Relaxed surfaces of Cu5N10Sr6La4Ba10O10 (Immm)

Miller indices refer to the conventional cell with roughly a = 3.8 Å, b = 19.1 Å, c = 23.6 Å. A slab's termination, or an adsorbate's site, needn't be the most stable one. Unless it was free, the lattice is the bulk crystal's, which may come from another functional.

A (001) slab with Ba18O16 beyond the crystal's formula (Ba38Cu10La8N20O36Sr12), relaxed in PBEsol:
124
Lattice="3.8055 0 0 0 38.0972 0 0 0 30.9699" pbc="T T F"
Ba 1.903 1.696 8.127
O 0 0.139 8.174
Ba 1.903 9.705 8.179
Ba 1.903 17.23 8.247
Ba 1.903 20.974 8.229
Ba 1.903 24.767 8.167
Ba 1.903 28.564 8.212
Ba 1.903 32.352 8.212
Ba 1.903 36.103 8.181
O 0 11.271 8.301
Ba 1.903 13.43 8.298
O 0 19.012 8.311
O 0 22.921 8.314
O 0 26.645 8.303
O 0 30.529 8.303
O 0 34.287 8.286
O 0 15.092 8.375
O 1.903 1.991 10.577
O 1.903 9.456 10.664
O 1.903 36.242 10.713
O 1.903 17.14 10.847
O 1.903 20.971 10.82
O 1.903 28.579 10.849
Ba 0 0.025 10.996
Ba 0 3.852 11.025
Ba 0 7.51 11.029
Ba 0 11.353 11.03
Ba 0 15.343 11.028
Ba 0 19.1 11.036
Ba 0 22.84 10.991
Ba 0 26.697 10.979
Ba 0 30.449 10.982
Ba 0 34.354 10.987
O 1.903 13.293 11.127
O 1.903 32.411 11.134
O 1.903 24.772 11.192
O 1.903 5.709 11.449
La 1.903 13.329 13.534
La 1.903 32.394 13.529
N 0 0.006 13.598
Sr 1.903 1.872 13.641
N 0 3.91 13.586
N 0 7.575 13.592
Sr 1.903 9.485 13.629
Sr 1.903 17.213 13.608
Sr 1.903 20.957 13.622
La 1.903 24.777 13.556
N 0 26.583 13.649
Sr 1.903 28.58 13.59
N 0 30.586 13.63
N 0 34.149 13.62
Sr 1.903 36.23 13.608
La 1.903 5.69 13.683
N 0 11.503 13.667
N 0 15.037 13.685
N 0 19.039 13.679
N 0 23.01 13.661
Cu 0 0.012 15.451
Cu 0 3.916 15.457
Cu 0 7.582 15.463
Cu 0 11.466 15.507
Cu 0 15.133 15.513
Cu 0 19.036 15.518
Cu 0 22.997 15.503
Cu 0 26.572 15.495
Cu 0 30.574 15.475
Cu 0 34.149 15.467
N 0 0.01 17.291
N 0 4.011 17.285
N 0 7.546 17.303
Sr 1.903 9.564 17.341
La 1.903 13.359 17.287
Sr 1.903 17.177 17.329
N 0 26.56 17.34
N 0 30.563 17.32
N 0 34.136 17.309
Sr 1.903 36.189 17.348
Sr 1.903 1.835 17.362
La 1.903 5.719 17.436
N 0 11.474 17.378
N 0 15.139 17.384
N 0 19.042 17.372
Sr 1.903 20.915 17.362
N 0 22.996 17.35
La 1.903 24.752 17.441
Sr 1.903 28.566 17.38
La 1.903 32.368 17.414
O 1.903 13.339 19.52
O 1.903 5.756 19.843
O 1.903 24.735 19.836
O 1.903 32.374 19.778
Ba 0 3.706 19.942
Ba 0 7.696 19.94
Ba 0 11.538 19.941
Ba 0 15.197 19.945
Ba 0 38.046 19.934
Ba 0 19.023 19.974
Ba 0 22.792 19.983
Ba 0 26.697 19.988
Ba 0 30.448 19.991
Ba 0 34.306 19.979
O 1.903 1.908 20.123
O 1.903 28.567 20.12
O 1.903 36.175 20.15
O 1.903 9.592 20.306
O 1.903 20.904 20.257
O 1.903 17.058 20.393
O 0 3.956 22.595
O 0 0.036 22.659
Ba 1.903 1.819 22.723
Ba 1.903 5.618 22.672
O 0 7.777 22.669
O 0 22.859 22.684
O 0 26.617 22.667
O 0 30.501 22.667
O 0 34.224 22.656
Ba 1.903 36.172 22.741
Ba 1.903 9.344 22.791
Ba 1.903 17.352 22.843
O 0 18.909 22.796
Ba 1.903 21.043 22.789
Ba 1.903 24.794 22.757
Ba 1.903 28.582 22.758
Ba 1.903 32.378 22.803

A (001) slab with Ba20O18 beyond the crystal's formula (Ba40Cu10La8N20O38Sr12), relaxed in PBEsol:
128
Lattice="3.8055 0 0 0 38.0972 0 0 0 30.9699" pbc="T T F"
Ba 1.903 16.755 7.96
Ba 1.903 21.342 7.96
O 0 15.143 8.144
O 0 22.954 8.144
Ba 1.903 5.623 8.194
Ba 1.903 9.38 8.221
Ba 1.903 13.115 8.203
Ba 1.903 24.982 8.203
Ba 1.903 28.717 8.221
Ba 1.903 32.474 8.194
O 0 7.522 8.34
O 0 11.375 8.279
O 0 26.722 8.279
O 0 30.575 8.34
Ba 1.903 1.855 8.367
O 0 3.851 8.425
O 0 34.246 8.425
Ba 1.903 36.242 8.367
O 0 0 8.474
O 1.903 17.134 10.421
O 1.903 20.963 10.421
Ba 0 19.049 10.839
O 1.903 9.464 10.859
Ba 0 15.275 10.898
Ba 0 22.822 10.898
O 1.903 28.633 10.859
O 1.903 1.893 10.993
Ba 0 7.576 11.022
Ba 0 11.321 10.974
O 1.903 13.315 11.028
O 1.903 24.782 11.028
Ba 0 26.776 10.974
Ba 0 30.522 11.022
O 1.903 36.204 10.993
Ba 0 3.751 11.092
Ba 0 34.346 11.092
Ba 0 0 11.184
O 1.903 5.679 11.295
O 1.903 32.418 11.295
N 0 19.049 13.378
La 1.903 13.339 13.455
N 0 15.11 13.501
Sr 1.903 17.179 13.53
Sr 1.903 20.918 13.53
N 0 22.987 13.501
La 1.903 24.758 13.455
La 1.903 5.713 13.641
Sr 1.903 9.51 13.599
N 0 11.548 13.585
N 0 26.549 13.585
Sr 1.903 28.587 13.599
La 1.903 32.384 13.641
Sr 1.903 1.888 13.723
N 0 7.543 13.696
N 0 30.554 13.696
Sr 1.903 36.209 13.723
N 0 3.967 13.779
N 0 34.13 13.779
N 0 0 13.88
Cu 0 19.049 15.265
Cu 0 11.529 15.43
Cu 0 15.103 15.354
Cu 0 22.995 15.354
Cu 0 26.569 15.43
Cu 0 7.52 15.54
Cu 0 30.577 15.54
Cu 0 3.946 15.616
Cu 0 34.151 15.616
Cu 0 0 15.705
N 0 19.049 17.09
N 0 15.081 17.191
Sr 1.903 17.16 17.247
Sr 1.903 20.937 17.247
N 0 23.016 17.191
N 0 11.506 17.274
La 1.903 13.335 17.329
La 1.903 24.762 17.329
N 0 26.591 17.274
Sr 1.903 1.87 17.44
N 0 7.5 17.385
Sr 1.903 9.539 17.371
Sr 1.903 28.559 17.371
N 0 30.597 17.385
Sr 1.903 36.228 17.44
N 0 3.939 17.469
La 1.903 5.71 17.515
La 1.903 32.388 17.515
N 0 34.158 17.469
N 0 0 17.592
O 1.903 13.37 19.675
O 1.903 24.727 19.675
Ba 0 19.049 19.786
O 1.903 5.734 19.942
Ba 0 11.473 19.948
Ba 0 15.297 19.878
Ba 0 22.8 19.878
Ba 0 26.624 19.948
O 1.903 32.363 19.942
Ba 0 7.728 19.996
O 1.903 17.155 19.977
O 1.903 20.942 19.977
Ba 0 30.37 19.996
Ba 0 0 20.131
Ba 0 3.773 20.072
O 1.903 9.585 20.111
O 1.903 28.512 20.111
Ba 0 34.324 20.072
O 1.903 1.915 20.549
O 1.903 36.182 20.549
O 0 15.198 22.545
O 0 19.049 22.496
O 0 22.9 22.545
O 0 11.527 22.63
Ba 1.903 17.194 22.603
Ba 1.903 20.903 22.603
O 0 26.57 22.63
O 0 7.674 22.691
Ba 1.903 9.668 22.749
Ba 1.903 28.429 22.749
O 0 30.423 22.691
O 0 3.906 22.826
Ba 1.903 5.934 22.766
Ba 1.903 13.426 22.776
Ba 1.903 24.671 22.776
Ba 1.903 32.163 22.766
O 0 34.191 22.826
Ba 1.903 2.294 23.01
Ba 1.903 35.804 23.01

A (001) slab with Ba10O8 beyond the crystal's formula (Ba20Cu5La4N10O18Sr6), relaxed in PBEsol:
63
Lattice="3.8055 0 0 0 19.0486 0 0 0 30.9699" pbc="T T F"
Ba 1.903 2.224 8.14
Ba 1.903 16.825 8.14
Ba 1.903 9.524 8.233
O 0 3.84 8.278
Ba 1.903 5.841 8.285
O 0 7.594 8.31
O 0 11.455 8.31
Ba 1.903 13.208 8.285
O 0 15.209 8.278
O 1.903 1.887 10.636
O 1.903 17.161 10.636
O 1.903 9.524 10.834
Ba 0 0 11.041
Ba 0 3.772 11.034
Ba 0 7.667 11.034
Ba 0 11.381 11.034
Ba 0 15.276 11.034
O 1.903 5.702 11.133
O 1.903 13.347 11.133
N 0 0 13.618
N 0 3.941 13.636
La 1.903 5.717 13.574
N 0 7.519 13.64
Sr 1.903 9.524 13.638
N 0 11.529 13.64
La 1.903 13.332 13.574
N 0 15.107 13.636
Sr 1.903 1.892 13.655
Sr 1.903 17.157 13.655
Cu 0 0 15.485
Cu 0 3.938 15.485
Cu 0 7.514 15.485
Cu 0 11.535 15.485
Cu 0 15.11 15.485
Sr 1.903 1.892 17.315
N 0 3.941 17.334
N 0 7.519 17.33
Sr 1.903 9.524 17.332
N 0 11.529 17.33
N 0 15.107 17.334
Sr 1.903 17.157 17.315
N 0 0 17.352
La 1.903 5.717 17.396
La 1.903 13.332 17.396
O 1.903 5.702 19.837
O 1.903 13.347 19.837
Ba 0 0 19.929
Ba 0 3.772 19.936
Ba 0 7.667 19.936
Ba 0 11.381 19.936
Ba 0 15.276 19.936
O 1.903 9.524 20.136
O 1.903 1.887 20.334
O 1.903 17.161 20.334
O 0 3.84 22.692
Ba 1.903 5.841 22.685
O 0 7.594 22.659
Ba 1.903 9.524 22.737
O 0 11.455 22.659
Ba 1.903 13.208 22.685
O 0 15.209 22.692
Ba 1.903 2.224 22.83
Ba 1.903 16.825 22.83

A (001) slab with Ba10Cu5La4N10Sr6O8 beyond the crystal's formula (Ba20Cu10La8N20O18Sr12), relaxed in PBEsol:
88
Lattice="3.8055 0 0 0 19.0486 0 0 0 36.6299" pbc="T T F"
Ba 0 4.066 7.988
Ba 0 7.747 8.023
Ba 0 11.39 8.027
Ba 0 15.176 8.035
Ba 0 18.752 8.004
O 1.903 9.522 8.2
O 1.903 17.114 8.179
O 1.903 5.689 8.302
O 1.903 13.314 8.34
N 0 0.032 10.482
N 0 3.933 10.48
La 1.903 5.743 10.625
N 0 7.5 10.554
Sr 1.903 9.535 10.627
N 0 11.507 10.576
La 1.903 13.309 10.612
N 0 15.088 10.576
Sr 1.903 17.133 10.637
Sr 1.903 1.872 10.678
Cu 0 0.03 12.361
Cu 0 3.922 12.37
Cu 0 7.531 12.421
Cu 0 11.497 12.437
Cu 0 15.105 12.436
N 0 0.004 14.191
N 0 3.978 14.201
Sr 1.903 1.885 14.297
N 0 7.514 14.253
Sr 1.903 9.531 14.332
N 0 11.519 14.274
N 0 15.08 14.276
Sr 1.903 17.153 14.29
La 1.903 5.738 14.353
La 1.903 13.315 14.356
O 1.903 5.711 16.656
O 1.903 13.325 16.658
O 1.903 1.956 16.813
O 1.903 9.511 16.8
O 1.903 17.123 16.814
Ba 0 19.037 16.804
Ba 0 3.769 16.884
Ba 0 11.386 16.95
Ba 0 15.275 16.888
Ba 0 7.676 16.954
Ba 1.903 1.848 19.676
Ba 1.903 5.755 19.746
Ba 1.903 13.298 19.742
Ba 1.903 17.187 19.68
O 0 0.013 19.83
O 0 7.569 19.817
Ba 1.903 9.536 19.826
O 0 11.449 19.816
O 0 3.813 19.974
O 0 15.248 19.972
La 0 3.787 22.277
Sr 0 7.639 22.333
Sr 0 11.42 22.34
La 0 15.257 22.274
Sr 0 19.042 22.298
N 1.903 2.01 22.377
N 1.903 5.547 22.429
N 1.903 9.52 22.438
N 1.903 13.493 22.354
N 1.903 17.054 22.355
Cu 1.903 1.993 24.208
Cu 1.903 13.468 24.194
Cu 1.903 17.076 24.193
Cu 1.903 5.602 24.26
Cu 1.903 9.494 24.269
La 0 3.781 26.005
Sr 0 7.652 25.952
Sr 0 11.44 25.993
La 0 15.264 26.018
Sr 0 19.038 26.003
N 1.903 2.024 26.076
N 1.903 5.591 26.15
N 1.903 9.492 26.148
N 1.903 13.484 26.054
N 1.903 17.066 26.054
O 0 3.836 28.327
O 0 15.259 28.29
O 0 0.003 28.43
O 0 11.459 28.451
Ba 1.903 1.777 28.607
Ba 1.903 5.458 28.642
Ba 1.903 9.821 28.626
Ba 1.903 13.397 28.594
Ba 1.903 17.183 28.603

A (001) slab with Ba10Cu5La4N8Sr6O10 beyond the crystal's formula (Ba20Cu10La8N18O20Sr12), relaxed in PBEsol:
88
Lattice="3.8055 0 0 0 19.0486 0 0 0 36.6299" pbc="T T F"
Ba 0 0 7.877
Ba 0 3.767 7.998
Ba 0 7.665 7.953
Ba 0 11.384 7.953
Ba 0 15.282 7.998
O 1.903 9.524 8.136
O 1.903 1.818 8.284
O 1.903 5.683 8.292
O 1.903 13.365 8.292
O 1.903 17.23 8.284
N 0 7.511 10.515
N 0 11.537 10.515
N 0 3.901 10.559
La 1.903 5.773 10.55
Sr 1.903 9.524 10.556
La 1.903 13.275 10.55
N 0 15.148 10.559
Sr 1.903 2.076 10.65
Sr 1.903 16.972 10.65
Cu 0 0 12.43
Cu 0 3.942 12.427
Cu 0 7.543 12.386
Cu 0 11.505 12.386
Cu 0 15.107 12.427
N 0 7.524 14.221
N 0 11.524 14.221
N 0 0 14.252
Sr 1.903 1.894 14.316
N 0 3.975 14.263
La 1.903 5.736 14.332
Sr 1.903 9.524 14.291
La 1.903 13.313 14.332
N 0 15.074 14.263
Sr 1.903 17.155 14.316
O 1.903 5.726 16.636
O 1.903 13.323 16.636
O 1.903 1.938 16.837
O 1.903 9.524 16.767
O 1.903 17.111 16.837
Ba 0 0 16.867
Ba 0 3.781 16.888
Ba 0 7.666 16.918
Ba 0 11.383 16.918
Ba 0 15.267 16.888
Ba 1.903 1.859 19.712
Ba 1.903 5.743 19.742
Ba 1.903 13.306 19.742
Ba 1.903 17.19 19.712
O 0 7.587 19.793
Ba 1.903 9.524 19.763
O 0 11.462 19.793
O 0 0 19.862
O 0 3.799 19.994
O 0 15.25 19.994
Sr 0 0 22.339
La 0 3.789 22.298
Sr 0 7.63 22.314
Sr 0 11.418 22.314
La 0 15.26 22.298
N 1.903 2 22.409
N 1.903 5.549 22.366
N 1.903 9.524 22.378
N 1.903 13.499 22.366
N 1.903 17.049 22.409
Cu 1.903 1.981 24.244
Cu 1.903 5.583 24.203
Cu 1.903 9.524 24.2
Cu 1.903 13.466 24.203
Cu 1.903 17.067 24.244
Sr 0 7.448 25.98
Sr 0 11.601 25.98
Sr 0 0 26.074
N 1.903 2.013 26.115
La 0 3.751 26.08
N 1.903 5.623 26.071
N 1.903 13.425 26.071
La 0 15.298 26.08
N 1.903 17.035 26.115
O 0 3.841 28.338
O 0 7.706 28.346
O 0 11.343 28.346
O 0 15.208 28.338
O 0 0 28.494
Ba 1.903 5.757 28.632
Ba 1.903 13.291 28.632
Ba 1.903 1.859 28.677
Ba 1.903 17.189 28.677
Ba 1.903 9.524 28.752

A (001) slab with Ba4O2 beyond the crystal's formula (Ba14Cu5La4N10O12Sr6), relaxed in PBEsol:
51
Lattice="3.8055 0 0 0 19.0486 0 0 0 30.6826" pbc="T T F"
O 0 0 8.089
Ba 1.903 1.765 8.057
Ba 1.903 17.284 8.057
O 1.903 1.936 10.469
O 1.903 17.113 10.469
Ba 0 0 10.918
Ba 0 3.91 10.909
Ba 0 7.678 10.876
Ba 0 11.371 10.876
Ba 0 15.139 10.909
O 1.903 9.524 11.099
O 1.903 5.74 11.271
O 1.903 13.308 11.271
N 0 0 13.489
Sr 1.903 1.887 13.498
N 0 3.885 13.478
La 1.903 5.743 13.508
N 0 7.507 13.49
Sr 1.903 9.524 13.494
N 0 11.542 13.49
La 1.903 13.306 13.508
N 0 15.164 13.478
Sr 1.903 17.162 13.498
Cu 0 0 15.341
Cu 0 3.851 15.341
Cu 0 7.546 15.341
Cu 0 11.502 15.341
Cu 0 15.198 15.341
N 0 0 17.193
Sr 1.903 1.887 17.185
N 0 3.885 17.204
La 1.903 5.743 17.175
N 0 7.507 17.193
Sr 1.903 9.524 17.189
N 0 11.542 17.193
La 1.903 13.306 17.175
N 0 15.164 17.204
Sr 1.903 17.162 17.185
O 1.903 5.74 19.412
O 1.903 13.308 19.412
O 1.903 9.524 19.584
Ba 0 0 19.765
Ba 0 3.91 19.774
Ba 0 7.678 19.807
Ba 0 11.371 19.807
Ba 0 15.139 19.774
O 1.903 1.936 20.213
O 1.903 17.113 20.213
O 0 0 22.593
Ba 1.903 1.765 22.626
Ba 1.903 17.284 22.626
